Relaxed structures from a DFT study of SiCl4 adsorbed on Si(110), with one H on each top Si atom

They can include metastable forms and reference structures, such as a clean host or a free molecule. Learned potentials proposed many of the starting structures, and made any amorphous part.

A slab (Cl4H24Si61), relaxed in r2SCAN+rVV10 with the first 24 atoms held:
89
Lattice="11.531 0 0 0 10.8715 0 0 0 31" pbc="T T F"
H 0 0.874 5
H 3.844 0.874 5
H 7.687 0.874 5
H 1.922 3.203 5
H 5.766 3.203 5
H 9.609 3.203 5
H 0 6.309 5
H 3.844 6.309 5
H 7.687 6.309 5
H 1.922 8.639 5
H 5.766 8.639 5
H 9.609 8.639 5
Si 0 0 6.214
Si 3.844 0 6.214
Si 7.687 0 6.214
Si 1.922 4.077 6.214
Si 5.766 4.077 6.214
Si 9.609 4.077 6.214
Si 0 5.436 6.214
Si 3.844 5.436 6.214
Si 7.687 5.436 6.214
Si 1.922 9.513 6.214
Si 5.766 9.513 6.214
Si 9.609 9.513 6.214
Si 0 1.36 8.128
Si 3.844 1.359 8.129
Si 7.687 1.36 8.129
Si 1.922 2.718 8.128
Si 5.765 2.718 8.129
Si 9.609 2.718 8.13
Si 0 6.795 8.128
Si 3.844 6.795 8.13
Si 7.687 6.795 8.128
Si 1.922 8.154 8.13
Si 5.766 8.154 8.129
Si 9.609 8.152 8.125
Si -0.001 0.002 10.048
Si 3.844 0.002 10.048
Si 7.688 0.003 10.049
Si 1.922 4.075 10.049
Si 5.766 4.075 10.049
Si 0 5.434 10.046
Si 3.844 5.435 10.049
Si 7.687 5.434 10.047
Si 1.922 9.515 10.048
Si 5.766 9.515 10.048
Si 9.609 9.515 10.038
Si 9.609 4.075 10.052
Si 3.844 1.359 11.97
Si 7.689 1.356 11.975
Si 11.529 1.357 11.973
Si 1.921 2.716 11.969
Si 5.767 2.716 11.971
Si 9.609 2.721 11.978
Si 0 6.796 11.961
Si 3.844 6.795 11.968
Si 7.687 6.796 11.962
Si 1.922 8.155 11.967
Si 5.765 8.155 11.966
Si 9.609 8.155 11.951
Si 1.921 4.087 13.877
Si 5.767 4.088 13.878
Si 9.61 4.098 13.888
Si 0.004 5.437 13.876
Si 3.844 5.428 13.879
Si 7.684 5.438 13.878
Si 1.922 9.518 13.882
Si 5.763 9.518 13.881
Si 9.61 9.51 13.864
Si 3.843 10.862 13.88
Si 7.689 10.855 13.885
Si 11.528 10.857 13.883
H 9.612 8.593 15.043
H 3.844 0.864 15.094
H 7.697 0.861 15.095
H 11.522 0.864 15.092
H 1.917 3.216 15.092
H 5.77 3.217 15.094
H 9.61 3.229 15.105
H 0.02 6.321 15.081
H 3.843 6.301 15.092
H 7.67 6.321 15.084
H 1.926 8.641 15.093
H 5.755 8.637 15.089
Cl 9.665 6.583 17.599
Cl 7.865 9.355 17.565
Cl 11.17 9.528 17.616
Si 9.557 8.491 18.262
Cl 9.525 8.5 20.283

A slab (Cl4H24Si61), relaxed in r2SCAN+rVV10 with the first 24 atoms held:
89
Lattice="11.531 0 0 0 10.8715 0 0 0 31" pbc="T T F"
H 0 0.874 5
H 3.844 0.874 5
H 7.687 0.874 5
H 1.922 3.203 5
H 5.766 3.203 5
H 9.609 3.203 5
H 0 6.309 5
H 3.844 6.309 5
H 7.687 6.309 5
H 1.922 8.639 5
H 5.766 8.639 5
H 9.609 8.639 5
Si 0 0 6.214
Si 3.844 0 6.214
Si 7.687 0 6.214
Si 1.922 4.077 6.214
Si 5.766 4.077 6.214
Si 9.609 4.077 6.214
Si 0 5.436 6.214
Si 3.844 5.436 6.214
Si 7.687 5.436 6.214
Si 1.922 9.513 6.214
Si 5.766 9.513 6.214
Si 9.609 9.513 6.214
Si 0 1.36 8.129
Si 3.844 1.36 8.129
Si 7.687 1.359 8.129
Si 1.922 2.718 8.13
Si 5.766 2.718 8.129
Si 9.609 2.718 8.129
Si 0 6.795 8.128
Si 3.844 6.795 8.128
Si 7.687 6.795 8.13
Si 1.922 8.153 8.125
Si 5.766 8.154 8.13
Si 9.609 8.154 8.129
Si 0 0.002 10.048
Si 3.843 0.002 10.048
Si 7.687 0.001 10.049
Si 5.765 4.075 10.049
Si 9.609 4.075 10.049
Si -0.001 5.434 10.047
Si 3.844 5.435 10.047
Si 7.687 5.435 10.049
Si 1.922 9.515 10.039
Si 5.765 9.515 10.049
Si 9.609 9.515 10.048
Si 1.922 4.076 10.052
Si 0.002 1.357 11.972
Si 3.841 1.357 11.972
Si 7.687 1.359 11.97
Si 1.921 2.721 11.977
Si 5.764 2.717 11.97
Si 9.61 2.716 11.97
Si 0 6.796 11.963
Si 3.844 6.796 11.963
Si 7.687 6.796 11.969
Si 1.922 8.155 11.954
Si 5.765 8.155 11.968
Si 9.609 8.155 11.967
Si 1.921 4.096 13.887
Si 5.764 4.087 13.878
Si 9.61 4.087 13.878
Si 3.846 5.436 13.878
Si 7.687 5.428 13.879
Si 11.528 5.436 13.878
Si 1.922 9.512 13.868
Si 5.766 9.519 13.883
Si 9.608 9.518 13.882
Si 0.002 10.858 13.884
Si 3.841 10.858 13.884
Si 7.687 10.862 13.88
H 0.007 0.867 15.091
H 3.836 0.867 15.092
H 7.688 0.865 15.094
H 1.921 3.225 15.103
H 5.761 3.216 15.093
H 9.613 3.216 15.093
H 3.858 6.317 15.085
H 7.687 6.301 15.093
H 11.516 6.318 15.085
H 1.922 8.6 15.051
H 5.77 8.643 15.094
H 9.603 8.641 15.092
Cl 0.231 9.533 17.596
Cl 3.54 9.573 17.633
Cl 1.92 6.69 17.657
Si 1.889 8.609 18.296
Cl 1.866 8.645 20.318

A slab (Cl4H24Si61), relaxed in r2SCAN+rVV10 with the first 24 atoms held:
89
Lattice="11.531 0 0 0 10.8715 0 0 0 31" pbc="T T F"
H 0 0.874 5
H 3.844 0.874 5
H 7.687 0.874 5
H 1.922 3.203 5
H 5.766 3.203 5
H 9.609 3.203 5
H 0 6.309 5
H 3.844 6.309 5
H 7.687 6.309 5
H 1.922 8.639 5
H 5.766 8.639 5
H 9.609 8.639 5
Si 0 0 6.214
Si 3.844 0 6.214
Si 7.687 0 6.214
Si 1.922 4.077 6.214
Si 5.766 4.077 6.214
Si 9.609 4.077 6.214
Si 0 5.436 6.214
Si 3.844 5.436 6.214
Si 7.687 5.436 6.214
Si 1.922 9.513 6.214
Si 5.766 9.513 6.214
Si 9.609 9.513 6.214
Si 0 1.358 8.13
Si 3.843 1.358 8.129
Si 7.687 1.359 8.128
Si 1.922 2.718 8.128
Si 5.765 2.717 8.125
Si 9.609 2.718 8.13
Si 0 6.795 8.128
Si 3.843 6.796 8.13
Si 7.687 6.796 8.129
Si 1.921 8.154 8.129
Si 5.765 8.154 8.13
Si 9.609 8.153 8.128
Si 1.922 4.079 10.045
Si 5.765 4.08 10.039
Si 9.609 4.079 10.048
Si 0 5.437 10.047
Si 7.686 5.438 10.048
Si 1.922 9.51 10.05
Si 9.608 9.511 10.047
Si 0 10.869 10.049
Si 3.843 10.87 10.048
Si 7.687 10.869 10.045
Si 3.844 5.439 10.051
Si 5.764 9.511 10.053
Si -0.001 1.36 11.966
Si 3.843 1.361 11.964
Si 7.688 1.361 11.959
Si 1.921 2.719 11.962
Si 5.766 2.719 11.951
Si 9.609 2.72 11.967
Si 0 6.795 11.968
Si 3.845 6.79 11.979
Si 7.684 6.793 11.973
Si 1.924 8.152 11.972
Si 5.764 8.158 11.981
Si 9.608 8.152 11.967
Si 3.842 0.004 13.882
Si 7.694 0 13.873
Si 1.915 4.08 13.875
Si 5.765 4.073 13.866
Si 9.607 4.082 13.882
Si 3.843 5.415 13.89
Si 7.683 5.421 13.883
Si 11.528 5.427 13.877
Si 1.925 9.525 13.88
Si 5.767 9.536 13.89
Si 9.61 9.522 13.875
Si 0.001 10.865 13.878
H 5.771 3.155 15.044
H 3.829 0.888 15.088
H 7.716 0.886 15.075
H 11.53 0.866 15.091
H 1.895 3.193 15.078
H 9.61 3.208 15.095
H 0 6.3 15.092
H 3.849 6.289 15.103
H 7.679 6.3 15.092
H 1.926 8.653 15.094
H 5.769 8.666 15.107
H 9.605 8.651 15.09
Cl 3.76 3.636 17.507
Cl 5.944 1.162 17.554
Cl 6.997 4.295 17.695
Si 5.534 3.014 18.255
Cl 5.431 2.959 20.273
